Relaxed point defects in Ti3N2MgC2 (R-3m)

Each is one defect in a periodic cell, named by the atoms that it adds and removes. Nearby atoms may have rearranged, and its site needn't be the most stable one. Unless it was free, the lattice is the bulk crystal's, which may come from another functional.

Cu in place of one Mg atom (C28CuMg13N28Ti42, net moment 0.6 μB), relaxed in r2SCAN:
112
Lattice="-7.5868 -2.6282 0 6.0695 -5.2563 0 -1.5174 0.8761 19.9897" pbc="T T T"
Ti -4.566 -2.645 0.038
Ti 1.543 -2.617 0.045
Ti 0.018 -0.027 0.056
N 0.007 -7.022 1.143
N -4.512 -4.41 1.101
N -1.505 -4.389 1.134
N 1.526 -4.376 1.142
N 4.57 -4.391 1.144
N -3.036 -1.767 1.143
N -0.003 -1.759 1.131
Mg -1.509 -6.141 2.479
Mg 1.51 -6.139 2.474
Cu -6.069 -3.503 2.511
Mg -3.041 -3.51 2.473
Mg 0.003 -3.493 2.472
Mg 3.036 -3.5 2.475
Mg -1.512 -0.877 2.478
N -0.007 -5.257 3.822
N 3.026 -5.251 3.828
N -3.044 -5.245 3.821
N -4.544 -2.618 3.834
N -1.517 -2.62 3.822
N 1.514 -2.625 3.824
N -7.628 -2.603 3.861
Ti -0.015 -7.01 4.934
Ti -4.564 -4.367 4.926
Ti -1.521 -4.373 4.946
Ti -3.038 -1.745 4.949
Ti -0.004 -1.737 4.932
Ti 1.512 -4.383 4.951
Ti 4.541 -4.372 4.95
C -1.525 -6.123 6.233
C 1.512 -6.124 6.229
C -6.076 -3.497 6.222
C -3.038 -3.496 6.229
C -0.005 -3.5 6.228
C 3.024 -3.497 6.233
C -1.526 -0.872 6.234
Ti -0.007 -5.252 7.479
Ti 3.03 -5.251 7.483
Ti -3.041 -5.25 7.477
Ti -7.592 -2.623 7.482
Ti -4.557 -2.624 7.478
Ti -1.521 -2.623 7.478
Ti 1.512 -2.623 7.477
C -4.557 -4.375 8.736
C -1.521 -4.376 8.741
C 1.513 -4.375 8.74
C 4.548 -4.376 8.739
C -6.074 -1.748 8.736
C -3.04 -1.748 8.739
C -0.004 -1.748 8.737
Ti -1.521 -6.128 9.994
Ti 1.515 -6.129 9.994
Ti -6.072 -3.501 9.993
Ti -3.037 -3.501 9.993
Ti -0.003 -3.502 9.993
Ti 3.031 -3.501 9.994
Ti -1.52 -0.873 9.995
C -3.036 -5.254 11.247
C -0.002 -5.255 11.248
C 3.033 -5.255 11.248
C -7.588 -2.627 11.248
C -4.554 -2.626 11.248
C -1.519 -2.626 11.248
C 1.516 -2.626 11.248
Ti -4.552 -4.379 12.507
Ti -1.518 -4.379 12.508
Ti 1.517 -4.379 12.508
Ti 4.552 -4.379 12.508
Ti -6.07 -1.751 12.508
Ti -3.035 -1.751 12.507
Ti 0 -1.751 12.508
C -1.517 -6.133 13.758
C -6.068 -3.505 13.758
C -3.034 -3.505 13.757
C 0.001 -3.505 13.757
C 3.036 -3.505 13.757
C -4.551 -0.877 13.757
C -1.516 -0.877 13.758
Ti -3.032 -5.257 15.041
Ti 0.001 -5.255 15.042
Ti -7.585 -2.628 15.045
Ti -4.551 -2.628 15.039
Ti -1.516 -2.627 15.04
Ti 1.521 -2.628 15.043
Ti -3.033 -0.002 15.042
N -4.548 -4.384 16.161
N -1.513 -4.384 16.161
N 1.521 -4.384 16.161
N 4.557 -4.385 16.167
N -6.067 -1.756 16.166
N -3.031 -1.755 16.16
N 0.004 -1.754 16.167
Mg -1.512 -6.138 17.525
Mg -6.062 -3.51 17.521
Mg -3.031 -3.51 17.503
Mg 0.008 -3.504 17.513
Mg 3.048 -3.516 17.518
Mg -4.552 -0.883 17.512
Mg -1.51 -0.882 17.525
N -3.023 -5.258 18.848
N -4.533 -2.63 18.844
N -1.513 -2.648 18.85
N 1.531 -2.646 18.848
N 0.012 -5.258 18.855
N -7.576 -2.638 18.869
N -3.034 -0.014 18.854
Ti -4.531 -4.409 19.981
Ti 1.509 -4.39 19.967
Ti -1.525 -4.348 19.965
Ti -3.063 -1.761 19.968

Cu in place of one Ti atom (C28CuMg14N28Ti41), relaxed in r2SCAN:
112
Lattice="-7.5868 -2.6282 0 6.0695 -5.2563 0 -1.5174 0.8761 19.9897" pbc="T T T"
Ti -3.034 -5.256 0
Ti 0 -5.256 0
Ti 3.035 -5.257 0
Ti -4.553 -2.628 0
Ti -1.517 -2.628 0
Ti 1.518 -2.628 0
Ti -0.001 -0.001 0
N 0 -7.009 1.138
N -4.552 -4.38 1.138
N -1.517 -4.38 1.136
N 1.518 -4.38 1.138
N 4.553 -4.38 1.138
N -3.035 -1.752 1.138
N 0.001 -1.752 1.138
Mg -1.517 -6.133 2.481
Mg 1.517 -6.131 2.482
Mg -6.07 -3.504 2.484
Mg -3.036 -3.503 2.481
Mg 0.001 -3.503 2.481
Mg 3.036 -3.503 2.482
Mg -1.518 -0.877 2.483
N -3.034 -5.253 3.825
N -0.003 -5.256 3.825
N 3.035 -5.255 3.826
N -7.587 -2.63 3.831
N -4.554 -2.626 3.831
N -1.516 -2.629 3.825
N 1.52 -2.626 3.831
Ti -1.517 -4.381 4.94
Ti 0.005 -7.009 4.957
Ti -4.555 -4.385 4.957
Ti 1.521 -4.379 4.955
Ti 4.552 -4.384 4.955
Ti -3.038 -1.751 4.955
Ti -0.002 -1.749 4.957
C -1.524 -6.127 6.236
C 1.515 -6.128 6.232
C -6.07 -3.504 6.243
C -3.028 -3.5 6.237
C 0 -3.511 6.236
C 3.038 -3.504 6.232
C -1.519 -0.878 6.232
Ti -3.029 -5.263 7.483
Ti 3.035 -5.256 7.49
Ti 0.003 -5.247 7.481
Ti -7.582 -2.634 7.499
Ti -4.56 -2.63 7.5
Ti -1.526 -2.63 7.483
Ti 1.52 -2.619 7.5
C -4.543 -4.384 8.735
C -1.517 -4.38 8.735
C 1.52 -4.368 8.743
C 4.562 -4.389 8.743
C -3.047 -1.756 8.743
C -0.009 -1.757 8.736
C -6.07 -1.739 8.736
Ti -1.509 -6.142 9.993
Cu -6.069 -3.504 9.995
Ti -3.048 -3.506 9.993
Ti 0.005 -3.492 9.994
Ti 3.026 -3.494 9.997
Ti -4.557 -0.888 9.996
Ti -1.504 -0.874 9.996
C -0.003 -5.269 11.247
C -3.044 -5.248 11.247
C -1.505 -2.624 11.247
C 3.035 -5.256 11.254
C -7.596 -2.625 11.255
C -4.543 -2.624 11.254
C 1.518 -2.641 11.253
Ti -4.557 -4.374 12.49
Ti -1.517 -4.381 12.5
Ti 1.515 -4.389 12.508
Ti 4.546 -4.374 12.506
Ti -6.072 -1.761 12.49
Ti 0.008 -1.75 12.49
Ti -3.026 -1.75 12.506
C -6.069 -3.505 13.747
C -1.521 -6.132 13.758
C -3.033 -3.502 13.757
C 0.002 -3.508 13.758
C 3.041 -3.509 13.753
C -4.552 -0.87 13.753
C -1.524 -0.88 13.753
Ti -3.034 -5.252 15.035
Ti -0.004 -5.258 15.035
Ti -7.584 -2.624 15.033
Ti -4.55 -2.632 15.032
Ti -1.515 -2.63 15.035
Ti 1.513 -2.628 15.032
Ti -3.035 0.001 15.05
N -4.552 -4.378 16.159
N -1.517 -4.381 16.164
N 1.52 -4.38 16.165
N 4.551 -4.384 16.164
N -6.072 -1.754 16.159
N -3.036 -1.751 16.164
N 0.002 -1.754 16.159
Mg -1.519 -6.133 17.507
Mg -6.069 -3.505 17.506
Mg -3.035 -3.504 17.507
Mg 0.001 -3.505 17.507
Mg 3.034 -3.503 17.508
Mg -4.553 -0.877 17.508
Mg -1.516 -0.877 17.509
N -3.035 -5.256 18.852
N 0 -5.257 18.852
N -7.587 -2.629 18.852
N -4.553 -2.628 18.851
N -1.517 -2.628 18.852
N 1.517 -2.628 18.852
N -3.035 0 18.854

Cu in place of one C atom (C27CuMg14N28Ti42), relaxed in r2SCAN:
112
Lattice="-7.5868 -2.6282 0 6.0695 -5.2563 0 -1.5174 0.8761 19.9897" pbc="T T T"
N -0.002 -7.009 1.121
N -4.552 -4.379 1.121
N -1.517 -4.38 1.123
N 1.517 -4.381 1.123
N 4.552 -4.379 1.123
N -3.033 -1.752 1.123
N 0.001 -1.753 1.121
Mg -1.538 -6.13 2.42
Mg 1.545 -6.123 2.432
Mg -3.023 -3.487 2.419
Mg 0.009 -3.523 2.42
Mg 3.029 -3.532 2.432
Mg -1.539 -0.857 2.432
Mg -6.069 -3.504 2.458
N 3.035 -5.256 3.809
N -3.02 -5.25 3.777
N -0.012 -5.247 3.777
N -7.578 -2.64 3.809
N -4.567 -2.629 3.809
N -1.519 -2.644 3.777
N 1.524 -2.614 3.808
Ti -0.005 -6.831 4.79
Ti -4.398 -4.464 4.79
Ti -0.151 -1.844 4.79
Ti 4.577 -4.454 4.985
Ti -1.518 -4.379 5.003
Ti 1.568 -4.319 4.985
Ti -3.113 -1.736 4.984
C 1.518 -6.156 6.222
C -1.5 -6.144 6.217
Cu -6.07 -3.503 6.224
C -3.054 -3.514 6.217
C 0.001 -3.482 6.217
C 3.014 -3.493 6.222
C -1.497 -0.863 6.222
Ti -0.024 -5.301 7.499
Ti 3.034 -5.256 7.509
Ti -3.061 -5.212 7.499
Ti -1.467 -2.627 7.499
Ti 1.518 -2.783 7.623
Ti -7.722 -2.55 7.624
Ti -4.417 -2.55 7.623
C -4.557 -4.381 8.744
C -6.067 -1.757 8.743
C 0.002 -1.748 8.743
C -1.517 -4.381 8.758
C 1.523 -4.393 8.768
C 4.539 -4.379 8.769
C -3.027 -1.741 8.768
Ti -1.522 -6.112 10.039
Ti -6.069 -3.504 10.011
Ti -3.015 -3.511 10.039
Ti -0.016 -3.519 10.039
Ti 3.027 -3.502 10.057
Ti -4.55 -0.884 10.057
Ti -1.512 -0.871 10.057
C -3.036 -5.255 11.266
C 0 -5.259 11.266
C 3.034 -5.257 11.267
C -7.59 -2.63 11.277
C -4.552 -2.625 11.276
C -1.515 -2.627 11.266
C 1.52 -2.63 11.276
Ti -4.556 -4.381 12.522
Ti -1.517 -4.381 12.538
Ti 1.515 -4.376 12.532
Ti 4.558 -4.381 12.532
Ti -6.067 -1.756 12.523
Ti -3.038 -1.757 12.532
Ti 0.002 -1.749 12.522
C -1.52 -6.13 13.773
C -6.069 -3.504 13.777
C -3.031 -3.504 13.774
C -0.001 -3.508 13.773
C 3.034 -3.506 13.778
C -4.55 -0.877 13.778
C -1.518 -0.875 13.778
Ti -3.034 -5.26 15.042
Ti 0.002 -5.256 15.044
Ti -7.586 -2.632 15.041
Ti -4.555 -2.628 15.041
Ti -1.519 -2.628 15.043
Ti 1.521 -2.628 15.04
Ti -3.034 -0.001 15.038
N -4.552 -4.381 16.175
N -1.517 -4.38 16.178
N 1.515 -4.379 16.178
N 4.554 -4.379 16.179
N -6.069 -1.751 16.175
N -3.035 -1.754 16.178
N -0.001 -1.752 16.175
Mg -1.517 -6.133 17.488
Mg -6.07 -3.504 17.488
Mg -3.034 -3.504 17.486
Mg -0.002 -3.502 17.486
Mg 3.037 -3.505 17.486
Mg -4.552 -0.878 17.486
Mg -1.517 -0.875 17.488
N -3.034 -5.256 18.846
N 0.001 -5.254 18.846
N -7.586 -2.628 18.847
N -4.553 -2.629 18.845
N -1.518 -2.627 18.846
N 1.519 -2.629 18.845
N -3.037 0 18.846
Ti 1.517 -4.381 19.944
Ti -3.03 -7.007 19.971
Ti -4.555 -4.378 19.958
Ti -1.518 -4.383 19.958
Ti -6.072 -1.757 19.97
Ti -3.031 -1.75 19.959
Ti -0.003 -1.748 19.97

Cu in place of one N atom (C28CuMg14N27Ti42), relaxed in r2SCAN:
112
Lattice="-7.5868 -2.6282 0 6.0695 -5.2563 0 -1.5174 0.8761 19.9897" pbc="T T T"
Ti -7.584 -2.626 0.022
N -0.006 -7.01 1.133
N -4.514 -4.407 1.105
N 1.519 -4.379 1.117
N 4.56 -4.384 1.132
N -1.509 -4.335 1.105
N -3.074 -1.767 1.105
N 0.004 -1.743 1.133
Mg -1.51 -5.925 2.363
Mg -5.892 -3.61 2.363
Mg -1.696 -0.973 2.364
Mg 1.478 -6.141 2.483
Mg -3.032 -3.503 2.479
Mg 0.015 -3.462 2.484
Mg 3.066 -3.534 2.483
Cu -7.584 -2.626 3.661
N -3.026 -5.262 3.823
N 0.013 -5.273 3.828
N 3.046 -5.237 3.828
N -4.558 -2.63 3.824
N -1.513 -2.619 3.824
N 1.499 -2.628 3.828
Ti -1.554 -4.442 4.987
Ti 1.52 -4.378 4.964
Ti -4.586 -4.311 4.987
Ti -2.957 -1.751 4.987
Ti 0.162 -6.914 5.079
Ti 4.395 -4.285 5.079
Ti 0.002 -1.934 5.079
C -1.515 -6.134 6.23
C -6.07 -3.502 6.23
C -3.033 -3.503 6.245
C -1.513 -0.873 6.23
C 1.531 -6.117 6.26
C 0.008 -3.52 6.26
C 3.02 -3.5 6.26
Ti 0.003 -5.261 7.543
Ti 3.042 -5.251 7.543
Ti -3.038 -5.241 7.534
Ti -7.585 -2.626 7.491
Ti -4.536 -2.629 7.534
Ti -1.525 -2.638 7.534
Ti 1.514 -2.624 7.544
C -4.552 -4.378 8.755
C -1.516 -4.382 8.756
C 1.519 -4.379 8.757
C 4.554 -4.379 8.761
C -6.067 -1.751 8.761
C -3.03 -1.75 8.755
C 0.002 -1.751 8.761
Ti -1.515 -6.135 10.012
Ti -6.071 -3.502 10.012
Ti -3.032 -3.503 10.024
Ti 0.001 -3.501 10.021
Ti 3.039 -3.503 10.021
Ti -4.551 -0.877 10.021
Ti -1.512 -0.873 10.012
C -3.034 -5.254 11.262
C 0.003 -5.255 11.264
C 3.036 -5.255 11.265
C -7.585 -2.627 11.263
C -4.548 -2.627 11.262
C -1.516 -2.629 11.262
C 1.519 -2.629 11.264
Ti -4.55 -4.38 12.51
Ti -1.515 -4.379 12.511
Ti 1.519 -4.379 12.51
Ti 4.555 -4.381 12.51
Ti -6.069 -1.752 12.51
Ti -3.033 -1.75 12.51
Ti 0.003 -1.75 12.51
C -1.516 -6.131 13.765
C -6.067 -3.503 13.764
C -3.033 -3.503 13.767
C 0.002 -3.503 13.766
C 3.038 -3.503 13.767
C -4.55 -0.876 13.766
C -1.515 -0.875 13.765
Ti -3.034 -5.255 15.026
Ti 0.001 -5.256 15.027
Ti -7.584 -2.627 15.029
Ti -4.549 -2.627 15.024
Ti -1.515 -2.627 15.027
Ti 1.521 -2.628 15.027
Ti -3.032 0 15.026
N -4.55 -4.38 16.168
N -1.515 -4.379 16.17
N 1.52 -4.379 16.169
N 4.555 -4.38 16.17
N -6.069 -1.75 16.168
N -3.031 -1.75 16.169
N 0.002 -1.75 16.169
Mg -1.523 -6.133 17.479
Mg -6.07 -3.501 17.465
Mg -3.032 -3.507 17.465
Mg 0.002 -3.503 17.463
Mg 3.043 -3.509 17.479
Mg -4.547 -0.873 17.465
Mg -1.514 -0.867 17.479
N 0.002 -5.255 18.839
N -3.03 -5.249 18.846
N -7.58 -2.631 18.846
N -4.55 -2.627 18.831
N -1.514 -2.626 18.839
N 1.52 -2.628 18.839
N -3.039 0 18.846
Ti -4.554 -4.379 19.933
Ti -1.51 -4.364 19.949
Ti 1.505 -4.383 19.949
Ti -3.031 -1.754 19.934
Ti 0.013 -1.763 19.949
Ti -6.065 -1.748 19.932
